Relaxed point defects in Ag2In2SiS6 (Cc)

Each is one defect in a periodic cell, named by the atoms that it adds and removes. Nearby atoms may have rearranged, and its site needn't be the most stable one. Unless it was free, the lattice is the bulk crystal's, which may come from another functional.

One interstitial Co atom (Ag12CoIn12S36Si6, charge +3, atomic moments summing to 3.5 μB), loosely relaxed in r2SCAN:
67
Lattice="4.0607 0 -11.5313 -12.2471 0 -0.0029 -6.1235 10.8132 -0.0015" pbc="T T T"
In -4.044 0.468 -11.518
Ag -8.134 0.687 -11.464
In -10.174 4.037 -11.499
Ag -8.154 7.772 -11.498
In -3.967 7.695 -11.447
S -5.947 1.904 -10.795
S 0.213 5.503 -10.795
S -5.971 9.037 -10.83
S -3.803 5.535 -10.188
S -9.923 9.177 -10.212
S 2.327 1.928 -9.966
Ag -0.364 1.486 -9.918
Ag -12.412 8.661 -9.917
Ag -6.288 5.118 -9.777
Si -5.796 1.713 -8.686
Si -11.908 5.426 -8.684
Si -5.833 8.893 -8.727
S -3.808 9.218 -8.191
S -6.861 0.001 -8.075
Co 1.621 0.599 -8.102
S -3.755 1.777 -8.123
S -0.87 3.757 -8.05
S -9.896 5.519 -8.061
S -6.838 7.171 -8.065
In -9.006 3.217 -7.96
In -2.763 5.866 -7.978
In -9.297 10.161 -8.04
S -12.881 7.141 -7.891
S -6.756 10.654 -7.887
S -6.589 3.485 -7.772
S -10.132 1.824 -6.186
S -9.97 9.153 -5.901
S -3.835 5.463 -5.813
In -12.168 10.323 -5.766
Ag -4.042 2.94 -5.716
In 0.016 3.192 -5.722
In -6.019 6.707 -5.746
Ag -3.987 9.912 -5.671
Ag -10.141 6.655 -5.645
S -1.85 1.722 -5.026
S -7.987 5.332 -5.026
S -14.036 8.871 -5.032
S -5.815 1.607 -4.44
S -11.949 5.263 -4.403
S -5.893 8.823 -4.433
Ag -2.182 5.653 -3.806
Ag -8.374 9.22 -3.845
Ag -8.102 2.065 -3.603
Si -1.723 1.897 -2.909
Si -7.847 5.535 -2.912
Si -13.961 9.112 -2.924
S -5.805 5.463 -2.371
S -8.971 0.005 -2.325
In -5.06 0.632 -2.273
S -11.948 1.857 -2.315
S -2.851 3.582 -2.267
In -5.098 7.887 -2.274
S -11.947 9.053 -2.306
In -11.234 4.274 -2.228
S -8.945 7.219 -2.241
S -2.627 0.176 -2.031
S -8.788 3.837 -2.011
S -14.905 7.421 -2.03
S -5.988 1.776 -0.267
S -5.927 8.974 -0.2
S -12.073 5.254 -0.103
Ag -6.035 4.306 -0.013

One interstitial Co atom (Ag12CoIn12S36Si6, charge +1, atomic moments summing to 1.9 μB), loosely relaxed in r2SCAN:
67
Lattice="4.0607 0 -11.5313 -12.2471 0 -0.0029 -6.1235 10.8132 -0.0015" pbc="T T T"
In -3.966 7.604 -11.468
Ag -8.156 7.84 -11.507
Ag -8.168 0.475 -11.32
S -5.999 1.807 -10.88
S 0.213 5.422 -10.854
S -5.906 9.012 -10.801
S 2.298 1.92 -10.206
S -3.832 5.461 -10.213
S -9.897 9.188 -10.174
Ag -0.11 1.109 -10.074
Ag -12.396 8.86 -9.746
Ag -6.312 5.191 -9.646
Si -5.85 1.688 -8.757
Si -12.014 5.229 -8.772
Si -5.792 8.845 -8.679
S -3.811 1.785 -8.204
S -6.942 0 -8.069
S -3.764 8.759 -8.113
In -9.069 10.221 -8.063
In -9.181 2.829 -8.012
In -2.975 6.284 -8.037
S -6.996 7.224 -8.03
S -6.76 3.402 -7.87
S -1.017 3.803 -7.853
S -12.82 7.026 -7.871
S -6.622 10.659 -7.881
S -10.105 5.188 -7.824
Co -12.127 5.277 -6.276
S -9.908 1.663 -5.942
S -3.912 5.459 -5.906
S -9.939 9.279 -5.931
Ag -4.083 2.951 -5.82
In -6.039 6.77 -5.758
Ag -3.979 9.942 -5.786
In -12.149 10.418 -5.766
In 0.248 2.853 -5.375
Ag -9.975 6.868 -5.439
S -1.924 1.699 -5.09
S -7.952 5.349 -5.036
S -13.977 8.901 -5.044
S -5.817 1.678 -4.409
S -5.834 8.844 -4.399
S -11.873 5.589 -4.158
Ag -2.151 5.821 -4.166
Ag -8.323 2.029 -3.987
Ag -8.325 9.297 -3.909
Si -1.757 1.94 -2.99
Si -7.803 5.506 -2.92
Si -13.925 9.111 -2.928
S -11.882 2.011 -2.671
S -5.771 5.447 -2.356
In -5.011 0.675 -2.281
S -2.786 3.659 -2.343
S -8.913 7.186 -2.255
In -4.999 7.856 -2.273
S -11.901 9.087 -2.304
S -15.064 10.789 -2.323
S -8.686 3.745 -2.085
In -11.079 4.372 -2.105
S -14.816 7.363 -2.085
S -2.552 0.224 -2.006
S -5.923 1.706 -0.21
S -5.87 8.833 -0.154
S -12.052 5.308 -0.055
In -8.076 0.442 -0.017
In -14.189 4.003 -0.031
Ag -6.1 4.212 -0.024

One interstitial Co atom (Ag12CoIn12S36Si6, charge -1, atomic moments summing to 1.8 μB), loosely relaxed in r2SCAN:
67
Lattice="4.0607 0 -11.5313 -12.2471 0 -0.0029 -6.1235 10.8132 -0.0015" pbc="T T T"
Ag -8.122 0.713 -11.523
In -4.037 7.639 -11.522
Ag -8.162 7.934 -11.404
In -3.854 0.191 -11.26
S -5.905 1.807 -10.794
S 0.194 5.467 -10.842
S -5.911 9.088 -10.785
S 2.349 2.01 -10.167
S -3.809 5.529 -10.218
S -10.256 8.47 -10.088
Ag -6.258 4.76 -10.042
Ag -0.172 1.472 -9.851
Ag -12.754 8.758 -9.712
Si -5.792 1.632 -8.704
Si -11.959 5.315 -8.743
Co -8.982 7.449 -8.661
Si -5.787 8.953 -8.665
S -9.88 5.424 -8.162
S -3.775 1.535 -8.068
S -0.688 3.561 -8.097
S -6.827 7.153 -8.099
S -3.767 8.88 -8.056
S -6.973 0.009 -8.007
In -9.057 2.952 -8.013
In -3.077 6.453 -8.025
In -9.079 9.885 -7.943
S -6.616 3.43 -7.843
S -12.894 6.984 -7.813
S -6.609 10.698 -7.818
Ag -10.147 6.81 -5.968
S -9.951 1.952 -5.912
S -3.915 5.431 -5.927
Ag -4.08 2.878 -5.788
In 0.12 3.174 -5.76
In -6.04 6.748 -5.716
Ag -4.042 10.25 -5.733
In -12.196 10.424 -5.698
S -10.024 9.264 -5.629
S -1.814 1.788 -5.057
S -8.025 5.412 -5.07
S -14.094 8.988 -5.009
S -11.899 5.305 -4.497
S -5.898 1.708 -4.371
S -5.82 8.873 -4.433
Ag -2.153 5.736 -4.117
Ag -8.418 1.932 -3.837
Ag -8.253 9.281 -3.792
Si -7.881 5.541 -2.957
Si -1.713 1.962 -2.947
Si -14.007 9.157 -2.887
S -11.924 1.91 -2.376
S -5.84 5.537 -2.401
S -2.769 3.685 -2.337
In -11.171 4.324 -2.328
S -9.008 7.206 -2.282
In -5.011 7.943 -2.266
S -11.977 9.117 -2.262
In -5.068 0.724 -2.234
S -15.152 10.765 -2.191
S -8.746 3.803 -2.079
S -14.859 7.339 -2.139
S -2.609 0.258 -2.034
S -5.845 1.821 -0.197
S -12.037 5.352 -0.241
S -5.999 8.967 -0.227
Ag -6.075 4.288 -0.072
In -14.179 4.071 -0.017

One interstitial Co atom (Ag12CoIn12S36Si6, atomic moments summing to 1.1 μB), relaxed in r2SCAN:
67
Lattice="4.0607 0 -11.5313 -12.2471 0 -0.0029 -6.1235 10.8132 -0.0015" pbc="T T T"
Ag -8.162 0.687 -11.525
In -3.998 7.639 -11.523
Ag -8.049 7.887 -11.513
In -3.953 0.261 -11.355
S 0.141 5.453 -10.85
S -5.889 1.738 -10.788
S -5.865 9.113 -10.798
S -10.157 8.769 -10.352
S 2.355 2.037 -10.158
S -3.787 5.527 -10.222
Ag -6.269 4.975 -9.901
Ag -0.138 1.485 -9.786
Ag -12.654 8.777 -9.697
Co -9.012 7.602 -8.843
Si -5.779 1.604 -8.679
Si -11.962 5.348 -8.746
Si -5.783 8.962 -8.68
S -9.879 5.524 -8.216
S -6.891 7.188 -8.151
S -3.744 1.517 -8.112
S -0.668 3.587 -8.081
In -9.06 3.03 -8.023
In -3.059 6.459 -8.034
S -3.778 8.87 -8.037
S -13.087 10.804 -7.999
S -6.601 3.421 -7.864
S -12.886 7.018 -7.816
In -9.064 9.895 -7.82
S -6.601 10.689 -7.783
S -3.949 5.43 -5.962
S -9.944 1.997 -5.928
Ag -4.057 2.88 -5.798
Ag -10.195 6.714 -5.785
In -6.071 6.761 -5.758
In 0.104 3.174 -5.736
Ag -4.08 10.292 -5.742
In -12.208 10.41 -5.678
S -10.06 9.212 -5.586
S -8.019 5.395 -5.065
S -1.823 1.768 -5.045
S -14.146 9.013 -5.015
S -11.951 5.291 -4.451
S -5.869 1.7 -4.352
S -5.823 8.855 -4.425
Ag -2.227 5.712 -4.118
Ag -8.385 1.998 -3.897
Ag -8.253 9.291 -3.798
Si -1.726 1.952 -2.931
Si -7.875 5.522 -2.945
Si -13.995 9.107 -2.9
S -11.934 1.886 -2.365
S -5.844 5.476 -2.361
S -2.794 3.668 -2.321
In -11.176 4.299 -2.3
S -8.984 7.197 -2.274
In -5.039 7.879 -2.264
S -11.953 9.048 -2.332
In -5.069 0.646 -2.246
S -15.06 10.78 -2.181
S -8.75 3.784 -2.073
S -14.873 7.319 -2.139
S -2.617 0.248 -2.007
S -12.022 5.322 -0.208
S -5.952 8.949 -0.211
S -5.916 1.613 -0.112
In -14.195 4.101 -0.013
Ag -6.093 4.138 -0.04

One interstitial Co atom (Ag12CoIn12S36Si6, charge +2, atomic moments summing to 2.7 μB), loosely relaxed in r2SCAN:
67
Lattice="4.0607 0 -11.5313 -12.2471 0 -0.0029 -6.1235 10.8132 -0.0015" pbc="T T T"
In -4.017 7.707 -11.522
Ag -8.036 7.563 -11.083
S -5.794 1.685 -10.816
S 0.121 5.534 -10.756
S -5.947 9.079 -10.744
Co -7.562 3.131 -10.452
S -9.652 2.094 -10.24
S -3.801 5.623 -10.162
S -9.903 9.098 -10.068
Ag -0.642 1.445 -9.736
Ag -12.412 8.704 -9.654
Ag -6.225 5.526 -9.575
Si -5.761 1.583 -8.685
Si -11.924 5.308 -8.648
Si -5.791 8.958 -8.624
S -6.825 3.419 -8.179
S -0.622 3.513 -8.065
S -9.876 5.401 -8.109
S -3.762 8.978 -8.053
S -3.786 1.736 -8.012
In -3.032 6.568 -7.99
S -13.045 10.782 -8.009
In -9.344 2.974 -7.859
S -6.973 7.327 -7.937
In -9.108 10.134 -7.937
S -6.673 10.704 -7.771
S -12.846 6.995 -7.745
S -3.932 5.499 -5.941
S -9.984 9.11 -5.856
S -10.021 1.855 -5.807
Ag -4.084 3.01 -5.687
In 0.053 3.112 -5.674
Ag -10.19 6.595 -5.729
Ag -3.969 10.106 -5.673
In -12.122 10.371 -5.717
In -6.049 6.773 -5.643
S -1.889 1.724 -5.044
S -7.989 5.352 -5.024
S -13.968 8.895 -4.977
S -5.874 1.671 -4.415
S -12.003 5.27 -4.439
S -5.819 8.887 -4.357
Ag -2.258 5.746 -4.06
Ag -8.33 9.255 -3.925
Ag -8.356 2.01 -3.848
Si -1.748 1.904 -2.94
Si -7.871 5.542 -2.912
Si -14.012 9.113 -2.879
S -11.953 1.892 -2.379
S -2.918 3.59 -2.382
In -11.141 4.293 -2.36
S -5.83 5.493 -2.355
In -4.986 0.768 -2.293
S -9.003 7.223 -2.273
S -15.238 10.751 -2.294
In -5.035 7.891 -2.218
S -14.856 7.334 -2.055
S -2.601 0.179 -2.028
S -8.746 3.801 -2.025
S -12.12 9.264 -1.924
S -5.965 1.837 -0.255
In -7.792 0.132 -0.18
Ag -12.1 0.509 -0.176
In -14.441 4.08 -0.09
S -12.065 5.084 -0.134
S -5.875 8.856 -0.088
Ag -6.146 4.333 -0.013
